Relaxed structures: Pm-3m TiRu(100) on P42/mnm FeF2(110)

5 cells of TiRu(100) on 2 of FeF2(110), with [02-1] along [1-10]; the film is strained by −2.8% and −4.7% in the plane and +1.7% along its normal. The learned potential PET-MAD placed the film on the substrate, for up to three pairs of terminations. DFT then relaxed up to 6 Å on each side of the interface, with the rest of the substrate held and the rest of the film rigid, and the same atoms of each slab alone.

The interface (56 F, 28 Fe, 20 Ru and 20 Ti atoms), relaxed in r2SCAN+rVV10:
124
Lattice="0 6.5312 0 -6.6611 0 0 0 0 48" pbc="T T F"
F -6.644 3.262 6.953
F -3.314 3.262 6.953
Fe -4.981 3.268 8.009
Fe -1.65 3.268 8.009
F -4.988 1.203 8.067
F -1.658 1.203 8.067
F -4.986 5.334 8.059
F -1.655 5.334 8.059
Fe -6.652 0.003 8.265
Fe -3.321 0.003 8.265
F -3.333 3.274 9.447
F -0.003 3.274 9.447
F -6.658 6.526 10.201
F -3.327 6.526 10.201
F -4.997 1.973 11.438
F -1.666 1.973 11.438
Fe -3.332 3.266 11.395
Fe -0.002 3.266 11.395
F -4.997 4.559 11.438
F -1.666 4.559 11.438
Fe -4.994 0 11.481
Fe -1.663 0 11.481
F -3.33 0 12.709
F 0 0 12.709
F -3.33 3.266 13.379
F 0 3.266 13.379
Fe -3.33 0 14.677
Fe 0 0 14.677
F -4.996 1.298 14.677
F -1.665 1.298 14.677
Fe -4.996 3.266 14.677
Fe -1.665 3.266 14.677
F -4.996 5.233 14.677
F -1.665 5.233 14.677
F -3.33 3.266 15.975
F 0 3.266 15.975
F -3.33 0 16.645
F 0 0 16.645
Fe -4.996 0 17.943
Fe -1.665 0 17.943
F -4.996 1.968 17.943
F -1.665 1.968 17.943
Fe -3.33 3.266 17.943
Fe 0 3.266 17.943
F -4.996 4.564 17.943
F -1.665 4.564 17.943
F -3.33 0 19.241
F 0 0 19.241
F -3.33 3.266 19.91
F 0 3.266 19.91
Fe -3.33 0 21.208
Fe 0 0 21.208
F -4.996 1.298 21.208
F -1.665 1.298 21.208
Fe -4.996 3.266 21.208
Fe -1.665 3.266 21.208
F -4.996 5.233 21.208
F -1.665 5.233 21.208
F -3.33 3.266 22.506
F 0 3.266 22.506
F -3.33 0 23.176
F 0 0 23.176
F -4.967 1.967 24.27
F -1.656 4.52 24.331
Fe -6.627 3.277 24.438
Fe -3.332 3.265 24.475
Fe -1.634 6.491 24.525
Fe -4.982 0.034 24.601
F -4.975 4.57 24.603
F -1.67 1.981 24.756
F -0.006 0.107 25.777
F -3.254 6.427 25.891
F -6.381 2.864 26.35
F -3.578 2.828 26.425
F -1.69 4.365 27.065
Fe -1.49 2.321 27.194
Fe -4.929 3.649 27.573
F -5.38 5.54 27.74
Fe -2.284 6.113 27.712
Fe -0.14 0.285 28.248
F -5.093 1.56 28.501
F -3.514 4.698 28.846
F -2.579 2.445 28.874
F -6.582 3.548 28.859
Ti -1.786 0.927 30.149
Ti -4.298 6.115 30.244
Ti -5.841 2.166 30.298
Ti -0.42 4.849 30.34
Ti -3.088 3.493 30.464
Ru -6.406 0.228 31.828
Ru -3.766 1.521 31.886
Ru -1.091 2.843 31.919
Ru -5.085 4.157 31.885
Ru -2.41 5.472 31.884
Ti -1.746 0.88 33.463
Ti -5.744 2.178 33.477
Ti -3.085 3.487 33.511
Ti -0.416 4.8 33.486
Ti -4.415 6.104 33.47
Ru -6.411 0.223 35.024
Ru -3.748 1.527 35.033
Ru -1.082 2.835 35.035
Ru -5.082 4.142 35.029
Ru -2.415 5.45 35.029
Ti -1.748 0.875 36.623
Ti -5.745 2.181 36.623
Ti -3.08 3.487 36.623
Ti -0.416 4.793 36.623
Ti -4.413 6.099 36.623
Ru -6.411 0.22 38.121
Ru -3.746 1.527 38.121
Ru -1.082 2.833 38.121
Ru -5.079 4.139 38.121
Ru -2.414 5.445 38.121
Ti -1.749 0.872 39.764
Ti -5.746 2.178 39.764
Ti -3.081 3.485 39.764
Ti -0.417 4.791 39.764
Ti -4.413 6.097 39.764
Ru -6.411 0.219 41.074
Ru -3.746 1.526 41.074
Ru -1.082 2.832 41.074
Ru -5.079 4.138 41.074
Ru -2.414 5.444 41.074

The strained slab of Pm-3m TiRu(100) alone (20 Ru and 20 Ti atoms), relaxed in r2SCAN+rVV10:
40
Lattice="0 6.5312 0 -6.6611 0 0 0 0 24" pbc="T T F"
Ti -1.708 0.781 6.648
Ti -5.705 2.087 6.648
Ti -3.04 3.394 6.648
Ti -0.376 4.7 6.648
Ti -4.373 6.006 6.648
Ru -6.371 0.129 8.112
Ru -3.707 1.435 8.112
Ru -1.042 2.741 8.112
Ru -5.039 4.047 8.112
Ru -2.374 5.354 8.112
Ti -1.708 0.782 9.744
Ti -5.705 2.088 9.744
Ti -3.041 3.394 9.744
Ti -0.376 4.701 9.744
Ti -4.373 6.007 9.744
Ru -6.371 0.129 11.276
Ru -3.707 1.435 11.276
Ru -1.042 2.741 11.276
Ru -5.039 4.047 11.276
Ru -2.374 5.354 11.276
Ti -1.708 0.782 12.876
Ti -5.705 2.088 12.876
Ti -3.04 3.394 12.876
Ti -0.376 4.7 12.876
Ti -4.373 6.007 12.876
Ru -6.371 0.128 14.374
Ru -3.706 1.434 14.374
Ru -1.042 2.74 14.374
Ru -5.038 4.046 14.374
Ru -2.374 5.353 14.374
Ti -1.709 0.779 16.017
Ti -5.706 2.085 16.017
Ti -3.041 3.392 16.017
Ti -0.377 4.698 16.017
Ti -4.373 6.004 16.017
Ru -6.371 0.127 17.327
Ru -3.706 1.433 17.327
Ru -1.042 2.739 17.327
Ru -5.038 4.045 17.327
Ru -2.374 5.351 17.327

The interface (56 F, 28 Fe, 20 Ru and 20 Ti atoms), relaxed in r2SCAN+rVV10:
124
Lattice="0 6.5312 0 -6.6611 0 0 0 0 48" pbc="T T F"
F -6.644 3.262 6.859
F -3.314 3.262 6.859
Fe -4.981 3.268 7.915
Fe -1.65 3.268 7.915
F -4.988 1.203 7.972
F -1.658 1.203 7.972
F -4.986 5.334 7.965
F -1.655 5.334 7.965
Fe -6.652 0.003 8.17
Fe -3.321 0.003 8.17
F -3.333 3.274 9.352
F -0.003 3.274 9.352
F -6.658 6.526 10.107
F -3.327 6.526 10.107
F -4.997 1.973 11.344
F -1.666 1.973 11.344
Fe -3.332 3.266 11.301
Fe -0.002 3.266 11.301
F -4.997 4.559 11.343
F -1.666 4.559 11.343
Fe -4.994 0 11.387
Fe -1.663 0 11.387
F -3.33 0 12.615
F 0 0 12.615
F -3.33 3.266 13.285
F 0 3.266 13.285
Fe -3.33 0 14.583
Fe 0 0 14.583
F -4.996 1.298 14.583
F -1.665 1.298 14.583
Fe -4.996 3.266 14.583
Fe -1.665 3.266 14.583
F -4.996 5.233 14.583
F -1.665 5.233 14.583
F -3.33 3.266 15.881
F 0 3.266 15.881
F -3.33 0 16.55
F 0 0 16.55
Fe -4.996 0 17.848
Fe -1.665 0 17.848
F -4.996 1.968 17.848
F -1.665 1.968 17.848
Fe -3.33 3.266 17.848
Fe 0 3.266 17.848
F -4.996 4.564 17.848
F -1.665 4.564 17.848
F -3.33 0 19.146
F 0 0 19.146
F -3.33 3.266 19.816
F 0 3.266 19.816
Fe -3.33 0 21.114
Fe 0 0 21.114
F -4.996 1.298 21.114
F -1.665 1.298 21.114
Fe -4.996 3.266 21.114
Fe -1.665 3.266 21.114
F -4.996 5.233 21.114
F -1.665 5.233 21.114
F -3.33 3.266 22.412
F 0 3.266 22.412
F -3.33 0 23.082
F 0 0 23.082
F -1.671 1.969 24.349
Fe -3.331 3.272 24.32
Fe 0 3.273 24.327
F -4.99 4.574 24.342
F -1.67 4.572 24.347
F -4.991 1.97 24.35
Fe -5.003 0.006 24.519
Fe -1.658 0.004 24.521
F -6.66 0.001 25.667
F -3.332 0 25.766
F -6.66 3.284 26.248
F -3.333 3.284 26.23
Fe -5.007 3.26 27.474
Fe -1.656 3.272 27.468
F -4.86 1.281 27.646
F -1.615 1.295 27.72
F -1.777 5.261 27.652
F -5.07 5.239 27.769
Fe -3.335 0.003 28.027
F -3.329 3.278 28.584
F -0.003 3.233 28.676
Fe -0.048 6.525 28.705
Ru -2.042 0.65 30.415
Ru -4.68 5.871 30.411
Ru -6.107 2.007 30.516
Ru -0.611 4.532 30.518
Ru -3.355 3.264 30.614
Ti -4.07 1.286 31.832
Ti -2.649 5.241 31.834
Ti -0.028 6.529 31.816
Ti -1.389 2.59 31.92
Ti -5.327 3.937 31.921
Ru -2.026 0.649 33.496
Ru -6.022 1.951 33.509
Ru -3.359 3.263 33.538
Ru -0.695 4.575 33.51
Ru -4.691 5.878 33.494
Ti -4.028 1.305 35.011
Ti -1.363 2.611 35.023
Ti -5.355 3.917 35.023
Ti -2.689 5.223 35.011
Ti -0.028 6.53 35.009
Ru -2.026 0.651 36.606
Ru -6.023 1.958 36.606
Ru -3.359 3.264 36.606
Ru -0.694 4.57 36.606
Ru -4.691 5.877 36.606
Ti -0.029 0 38.157
Ti -4.025 1.307 38.157
Ti -1.361 2.613 38.157
Ti -5.357 3.919 38.157
Ti -2.693 5.226 38.157
Ru -2.028 0.65 39.74
Ru -6.025 1.956 39.74
Ru -3.36 3.263 39.74
Ru -0.696 4.569 39.74
Ru -4.692 5.875 39.74
Ti -0.032 0.002 41.25
Ti -4.028 1.308 41.25
Ti -1.364 2.614 41.25
Ti -5.361 3.92 41.25
Ti -2.696 5.226 41.25

The strained slab of Pm-3m TiRu(100) alone (20 Ru and 20 Ti atoms), relaxed in r2SCAN+rVV10:
40
Lattice="0 6.5312 0 -6.6611 0 0 0 0 24" pbc="T T F"
Ru -2.024 0.652 6.616
Ru -6.02 1.958 6.616
Ru -3.356 3.264 6.616
Ru -0.691 4.571 6.616
Ru -4.688 5.877 6.616
Ti -4.022 1.305 7.946
Ti -1.358 2.611 7.946
Ti -5.354 3.917 7.946
Ti -2.69 5.224 7.946
Ti -0.026 6.53 7.946
Ru -2.024 0.652 9.598
Ru -6.02 1.958 9.598
Ru -3.356 3.265 9.598
Ru -0.691 4.571 9.598
Ru -4.688 5.877 9.598
Ti -0.025 -0.001 11.097
Ti -4.022 1.306 11.097
Ti -1.357 2.612 11.097
Ti -5.354 3.918 11.097
Ti -2.69 5.224 11.097
Ru -2.023 0.652 12.687
Ru -6.02 1.959 12.687
Ru -3.356 3.265 12.687
Ru -0.691 4.571 12.687
Ru -4.688 5.877 12.687
Ti -0.025 0.001 14.238
Ti -4.022 1.308 14.238
Ti -1.358 2.614 14.238
Ti -5.354 3.92 14.238
Ti -2.69 5.226 14.238
Ru -2.025 0.651 15.821
Ru -6.022 1.957 15.821
Ru -3.357 3.263 15.821
Ru -0.693 4.57 15.821
Ru -4.689 5.876 15.821
Ti -0.029 0.002 17.331
Ti -4.025 1.309 17.331
Ti -1.361 2.615 17.331
Ti -5.358 3.921 17.331
Ti -2.693 5.227 17.331
